Relaxed structures: Mg2CdZn2S5

Films of Mg2CdZn2S5 with (100) faces were cut to different thicknesses. Each has the bulk's composition, and bare surfaces. Indices refer to the conventional cell of the ordered crystal (I-4m2). The in-plane lattice was held at the bulk's, and all atoms relaxed.

Mg2CdZn2S5 (I-4m2), relaxed in r2SCAN:
{"group": "I-4m2", "cell": {"a": 3.945, "c": 28.125}, "sites": [["Cd", "2a", 0, 0, 0], ["Mg", "4e", 0, 0, 0.393], ["S", "2c", 0, 0.5, 0.25], ["S", "4f", 0, 0.5, 0.0562], ["S", "4f", 0, 0.5, 0.6581], ["Zn", "4e", 0, 0, 0.2041]]}

Mg2CdZn2S5 (I-4m2), relaxed in r2SCAN+D3(BJ)-ATM:
{"group": "I-4m2", "cell": {"a": 3.929, "c": 28.023}, "sites": [["Cd", "2a", 0, 0, 0], ["Mg", "4e", 0, 0, 0.393], ["S", "2c", 0, 0.5, 0.25], ["S", "4f", 0, 0.5, 0.0563], ["S", "4f", 0, 0.5, 0.6581], ["Zn", "4e", 0, 0, 0.2041]]}

The (100) surface of Mg2CdZn2S5 (I-4m2), 3.9 Å film, relaxed in r2SCAN:
20
Lattice="3.9451 0 0 0 28.1255 0 0 0 14.9623" pbc="T T F"
S 0 23.705 5.684
S 0 1.734 6.261
S 0 7.699 6.478
Mg 1.973 24.678 6.544
S 0 18.86 6.726
S 0 12.384 6.842
Mg 1.973 2.77 7.005
Zn 1.973 19.811 7.353
Cd 0 27.7 7.4
Zn 1.973 8.319 7.474
Zn 0 22.381 7.488
Zn 0 5.748 7.609
Cd 1.973 13.637 7.563
Mg 0 16.833 7.957
S 1.973 26.447 8.121
S 1.973 4.797 8.236
Mg 0 10.616 8.418
S 1.973 21.762 8.485
S 1.973 15.797 8.702
S 1.973 9.642 9.279

The (100) surface of Mg2CdZn2S5 (I-4m2), 3.9 Å film, relaxed in PBEsol:
20
Lattice="3.9245 0 0 0 27.9894 0 0 0 14.9623" pbc="T T F"
S 0 23.716 5.86
S 0 1.715 6.168
S 0 7.503 6.518
S 0 18.654 6.588
S 0 12.49 6.658
Mg 1.962 24.667 6.779
Mg 1.962 2.725 6.995
Zn 1.962 19.596 7.246
Zn 1.962 8.216 7.458
Cd 1.962 13.667 7.486
Zn 0 22.211 7.505
Cd 0 27.662 7.476
Zn 0 5.602 7.717
Mg 0 16.72 7.968
Mg 0 10.672 8.183
S 1.962 26.484 8.304
S 1.962 4.66 8.374
S 1.962 21.497 8.444
S 1.962 15.71 8.794
S 1.962 9.721 9.102

The (100) surface of Mg2CdZn2S5 (I-4m2), 3.9 Å film, relaxed in r2SCAN+D3(BJ)-ATM:
20
Lattice="3.929 0 0 0 28.0225 0 0 0 14.9623" pbc="T T F"
S 0 23.583 5.667
S 0 1.739 6.249
S 0 7.681 6.454
Mg 1.964 24.568 6.526
S 0 18.806 6.712
S 0 12.325 6.864
Mg 1.964 2.775 7.008
Zn 1.964 19.756 7.354
Cd 0 27.597 7.374
Zn 1.964 8.288 7.465
Zn 0 22.299 7.497
Zn 0 5.745 7.608
Cd 1.964 13.586 7.588
Mg 0 16.786 7.954
S 1.964 26.337 8.099
S 1.964 4.795 8.25
Mg 0 10.557 8.437
S 1.964 21.692 8.509
S 1.964 15.75 8.713
S 1.964 9.572 9.295

The (100) surface of Mg2CdZn2S5 (I-4m2), 5.9 Å film, relaxed in r2SCAN:
30
Lattice="3.9451 0 0 0 28.1255 0 0 0 16.9246" pbc="T T F"
S 0 1.584 6.284
S 0 6.984 6.438
S 0 12.489 6.376
S 0 18.6 6.418
S 0 23.808 6.417
Mg 1.973 2.786 6.702
Cd 1.973 13.855 6.831
Mg 1.973 25.033 6.771
Zn 1.973 8.02 6.908
Zn 1.973 19.637 6.901
Cd 0 0.258 8.462
S 1.973 4.464 8.462
Zn 0 5.785 8.462
S 1.973 9.718 8.462
Mg 0 11.2 8.462
S 1.973 15.769 8.462
Mg 0 17.239 8.462
S 1.973 21.328 8.462
Zn 0 22.672 8.462
S 1.973 26.765 8.462
Zn 1.973 8.02 10.017
Zn 1.973 19.637 10.024
Cd 1.973 13.855 10.093
Mg 1.973 2.786 10.222
Mg 1.973 25.033 10.154
S 0 6.984 10.487
S 0 12.489 10.548
S 0 18.6 10.507
S 0 23.808 10.508
S 0 1.584 10.641

The (100) surface of Mg2CdZn2S5 (I-4m2), 5.9 Å film, relaxed in PBEsol:
30
Lattice="3.9245 0 0 0 27.9894 0 0 0 16.9246" pbc="T T F"
S 0 1.546 6.277
S 0 6.938 6.438
S 0 12.435 6.364
S 0 18.515 6.412
S 0 23.681 6.413
Mg 1.962 2.76 6.723
Mg 1.962 24.92 6.788
Zn 1.962 7.97 6.928
Cd 1.962 13.775 6.862
Zn 1.962 19.543 6.926
Cd 0 0.276 8.462
S 1.962 4.456 8.462
Zn 0 5.768 8.462
S 1.962 9.672 8.462
Mg 0 11.165 8.462
S 1.962 15.684 8.462
Mg 0 17.168 8.462
S 1.962 21.244 8.462
Zn 0 22.581 8.462
S 1.962 26.668 8.462
Zn 1.962 7.97 9.996
Zn 1.962 19.543 9.998
Cd 1.962 13.775 10.063
Mg 1.962 24.92 10.136
Mg 1.962 2.76 10.202
S 0 6.938 10.487
S 0 18.515 10.513
S 0 23.681 10.512
S 0 1.546 10.648
S 0 12.435 10.561

The (100) surface of Mg2CdZn2S5 (I-4m2), 5.9 Å film, relaxed in r2SCAN+D3(BJ)-ATM:
30
Lattice="3.929 0 0 0 28.0225 0 0 0 16.9246" pbc="T T F"
S 0 1.574 6.279
S 0 6.952 6.434
S 0 12.436 6.374
S 0 18.527 6.414
S 0 23.714 6.414
Mg 1.964 2.781 6.7
Cd 1.964 13.808 6.833
Mg 1.964 24.945 6.771
Zn 1.964 7.992 6.908
Zn 1.964 19.568 6.901
Cd 0 0.265 8.462
S 1.964 4.447 8.462
Zn 0 5.766 8.462
S 1.964 9.682 8.462
Mg 0 11.161 8.462
S 1.964 15.713 8.462
Mg 0 17.182 8.462
S 1.964 21.252 8.462
Zn 0 22.593 8.462
S 1.964 26.669 8.462
Zn 1.964 7.992 10.017
Zn 1.964 19.568 10.024
Cd 1.964 13.808 10.092
Mg 1.964 2.781 10.224
Mg 1.964 24.945 10.154
S 0 6.952 10.49
S 0 18.527 10.51
S 0 23.714 10.511
S 0 1.574 10.645
S 0 12.436 10.55

The (100) surface of Mg2CdZn2S5 (I-4m2), 5.9 Å film, relaxed in HSE06:
30
Lattice="3.9599 0 0 0 28.1659 0 0 0 16.9246" pbc="T T F"
S 0 1.588 6.295
S 0 7.013 6.433
S 0 12.524 6.373
S 0 18.591 6.414
S 0 23.854 6.417
Mg 1.98 2.781 6.71
Cd 1.98 13.882 6.803
Mg 1.98 25.067 6.772
Zn 1.98 8.067 6.883
Zn 1.98 19.647 6.875
Cd 0 0.242 8.462
S 1.98 4.465 8.462
Zn 0 5.796 8.462
S 1.98 9.762 8.462
Mg 0 11.237 8.462
S 1.98 15.771 8.462
Mg 0 17.237 8.462
S 1.98 21.335 8.462
Zn 0 22.69 8.462
S 1.98 26.8 8.462
Zn 1.98 8.067 10.042
Zn 1.98 19.647 10.049
Cd 1.98 13.882 10.122
Mg 1.98 2.781 10.215
Mg 1.98 25.067 10.152
S 0 7.013 10.492
S 0 18.591 10.511
S 0 23.854 10.508
S 0 1.588 10.63
S 0 12.524 10.552

The (100) surface of Mg2CdZn2S5 (I-4m2), 7.8 Å film, relaxed in r2SCAN:
40
Lattice="3.9451 0 0 0 28.1255 0 0 0 18.887" pbc="T T F"
S 0 12.346 6.084
S 0 18.701 6.087
S 0 23.959 6.425
S 0 1.635 6.536
S 0 6.843 6.649
Cd 1.973 13.673 6.657
Zn 1.973 19.656 6.705
Mg 1.973 25.084 7.044
Mg 1.973 2.801 7.094
Zn 1.973 7.876 7.153
Mg 0 17.133 7.939
S 1.973 15.699 8.098
Mg 0 11.112 8.154
S 1.973 21.268 8.333
Zn 0 22.58 8.254
S 1.973 9.696 8.524
Cd 0 0.215 8.591
Zn 0 5.74 8.69
S 1.973 26.742 8.79
S 1.973 4.435 8.86
S 0 18.498 10.027
S 0 12.679 10.097
Zn 1.973 19.803 10.197
Cd 1.973 14.278 10.296
S 0 23.759 10.363
S 0 7.205 10.554
Zn 1.973 8.517 10.633
Mg 1.973 25.175 10.733
S 0 1.636 10.789
Mg 1.973 3.07 10.948
Zn 0 21.939 11.734
Mg 0 11.022 11.843
Mg 0 16.864 11.793
Zn 0 5.593 12.182
S 1.973 20.906 12.238
Cd 0 27.736 12.23
S 1.973 15.697 12.351
S 1.973 9.896 12.462
S 1.973 4.638 12.8
S 1.973 26.409 12.803

The (100) surface of Mg2CdZn2S5 (I-4m2), 7.8 Å film, relaxed in PBEsol:
40
Lattice="3.9245 0 0 0 27.9894 0 0 0 18.887" pbc="T T F"
S 0 12.309 6.074
S 0 18.616 6.077
S 0 23.825 6.415
S 0 1.597 6.536
S 0 6.808 6.663
Cd 1.962 13.605 6.697
Zn 1.962 19.558 6.726
Mg 1.962 2.764 7.14
Mg 1.962 24.947 7.086
Zn 1.962 7.834 7.19
Mg 0 17.056 7.933
Mg 0 11.072 8.144
S 1.962 15.615 8.121
Zn 0 22.473 8.25
S 1.962 21.172 8.337
S 1.962 9.653 8.547
Cd 0 0.213 8.59
Zn 0 5.721 8.698
S 1.962 26.63 8.807
S 1.962 4.43 8.875
S 0 18.425 10.012
S 0 12.635 10.08
Zn 1.962 19.716 10.189
Cd 1.962 14.208 10.297
S 0 23.648 10.34
S 0 7.177 10.55
Zn 1.962 8.478 10.637
Mg 1.962 25.066 10.743
S 0 1.62 10.766
Mg 1.962 3.061 10.954
Mg 0 16.759 11.747
Zn 0 21.829 11.697
Mg 0 10.952 11.801
Zn 0 5.563 12.161
S 1.962 20.803 12.224
Cd 0 27.6 12.19
S 1.962 15.592 12.351
S 1.962 9.831 12.472
S 1.962 4.622 12.81
S 1.962 26.304 12.813

The (100) surface of Mg2CdZn2S5 (I-4m2), 7.8 Å film, relaxed in r2SCAN+D3(BJ)-ATM:
40
Lattice="3.929 0 0 0 28.0225 0 0 0 18.887" pbc="T T F"
S 0 12.292 6.084
S 0 18.633 6.087
S 0 23.869 6.425
S 0 1.626 6.533
S 0 6.809 6.648
Cd 1.964 13.621 6.668
Zn 1.964 19.588 6.711
Mg 1.964 2.796 7.095
Mg 1.964 24.997 7.052
Zn 1.964 7.844 7.159
Mg 0 17.073 7.939
S 1.964 15.643 8.103
Mg 0 11.07 8.154
S 1.964 21.192 8.339
Zn 0 22.5 8.257
S 1.964 9.659 8.528
Cd 0 0.22 8.592
Zn 0 5.718 8.692
S 1.964 26.645 8.799
S 1.964 4.418 8.866
S 0 18.429 10.021
S 0 12.634 10.088
Zn 1.964 19.73 10.195
Cd 1.964 14.232 10.295
S 0 23.67 10.359
S 0 7.181 10.547
Zn 1.964 8.489 10.63
Mg 1.964 25.081 10.733
S 0 1.632 10.784
Mg 1.964 3.062 10.948
Zn 0 21.856 11.728
Mg 0 10.986 11.835
Mg 0 16.807 11.792
Zn 0 5.577 12.175
S 1.964 20.82 12.239
Cd 0 27.632 12.219
S 1.964 15.637 12.354
S 1.964 9.858 12.462
S 1.964 4.621 12.8
S 1.964 26.303 12.803

The (100) surface of Mg2CdZn2S5 (I-4m2), 7.8 Å film, relaxed in HSE06:
40
Lattice="3.9599 0 0 0 28.1659 0 0 0 18.887" pbc="T T F"
S 0 12.379 6.091
S 0 18.693 6.087
S 0 24.011 6.416
S 0 1.636 6.534
S 0 6.866 6.636
Cd 1.98 13.705 6.631
Zn 1.98 19.672 6.686
Mg 1.98 25.127 7.03
Mg 1.98 2.791 7.089
Zn 1.98 7.915 7.123
Mg 0 17.138 7.948
S 1.98 15.708 8.105
Mg 0 11.143 8.162
Zn 0 22.615 8.248
S 1.98 21.291 8.327
S 1.98 9.731 8.522
Cd 0 0.204 8.579
Zn 0 5.74 8.676
S 1.98 26.783 8.773
S 1.98 4.426 8.851
S 0 18.509 10.036
S 0 12.7 10.114
Zn 1.98 19.823 10.211
Cd 1.98 14.286 10.308
S 0 23.814 10.365
S 0 7.208 10.56
Zn 1.98 8.532 10.639
Mg 1.98 25.226 10.725
S 0 1.625 10.782
Mg 1.98 3.055 10.939
Mg 0 16.874 11.798
Zn 0 21.998 11.764
Mg 0 11.044 11.857
Zn 0 5.589 12.201
S 1.98 20.949 12.251
Cd 0 27.788 12.256
S 1.98 15.719 12.353
S 1.98 9.929 12.471
S 1.98 4.61 12.8
S 1.98 26.462 12.796
